Relaxed structures: Pnma MoO3(100) on Fm-3m LaN(100)

1 cell of MoO3(100) on 1 of LaN(100), with [001] along [011]; the film is strained by +1.5% and −4.1% in the plane and +1.1% along its normal. The learned potential PET-MAD placed the film on the substrate, for up to three pairs of terminations. DFT then relaxed up to 6 Å on each side of the interface, with the rest of the substrate held and the rest of the film rigid, and the same atoms of each slab alone.

The interface (9 La, 6 Mo, 9 N and 18 O atoms), relaxed in r2SCAN+rVV10:
42
Lattice="3.7406 0 0 0 3.7406 0 0 0 57.6" pbc="T T F"
La 0.002 0.002 7.283
N 1.864 1.858 7.376
N 3.737 0.003 9.728
La 1.873 1.87 9.809
La 0 0 12.404
N 1.87 1.87 12.404
N 0 0 15.049
La 1.87 1.87 15.049
La 0 0 17.694
N 1.87 1.87 17.694
N 0 0 20.339
La 1.87 1.87 20.339
La 0 0 22.984
N 1.87 1.87 22.984
N 3.726 0.001 25.564
La 1.904 1.871 25.653
N 1.582 1.872 27.969
La 0.1 0.002 28.398
O 2.011 0.005 30.288
Mo 2 0.008 32.03
O 0.137 0.006 32.184
O 2.011 1.876 32.501
O 2.013 0.006 34.338
O 0.175 1.876 34.604
Mo 2.133 1.877 34.897
O 2.068 1.878 36.561
O 0.208 0.004 37.186
Mo 0.281 0.009 38.856
O 2.029 0.107 39.152
O 0.095 1.939 39.361
O 0.089 0.054 41.279
O 1.895 1.893 41.488
Mo 3.642 1.969 41.787
O 3.718 1.97 43.455
O 1.843 0.102 44.064
Mo 1.772 0.101 45.732
O 0.021 0.101 46.05
O 1.949 1.97 46.225
O 1.92 0.103 48.171
O 0.111 1.989 48.37
Mo 2.092 1.944 48.682
O 2.024 1.94 50.344

The strained slab of Pnma MoO3(100) alone (6 Mo and 18 O atoms), relaxed in r2SCAN+rVV10:
24
Lattice="3.7406 0 0 0 3.7406 0 0 0 33.6" pbc="T T F"
O 1.853 3.738 6.829
Mo 1.781 0 8.491
O 0.029 0.046 8.803
O 1.97 1.899 8.994
O 1.945 0.026 10.937
O 0.144 1.905 11.122
Mo 2.139 1.883 11.436
O 2.061 1.884 13.101
O 0.201 0.01 13.726
Mo 0.273 0.015 15.396
O 2.022 0.113 15.693
O 0.087 1.945 15.901
O 0.081 0.06 17.819
O 1.888 1.899 18.029
Mo 3.635 1.974 18.328
O 3.711 1.975 19.996
O 1.835 0.108 20.605
Mo 1.764 0.107 22.273
O 0.014 0.107 22.59
O 1.942 1.976 22.765
O 1.913 0.109 24.711
O 0.103 1.995 24.911
Mo 2.084 1.949 25.222
O 2.017 1.946 26.884
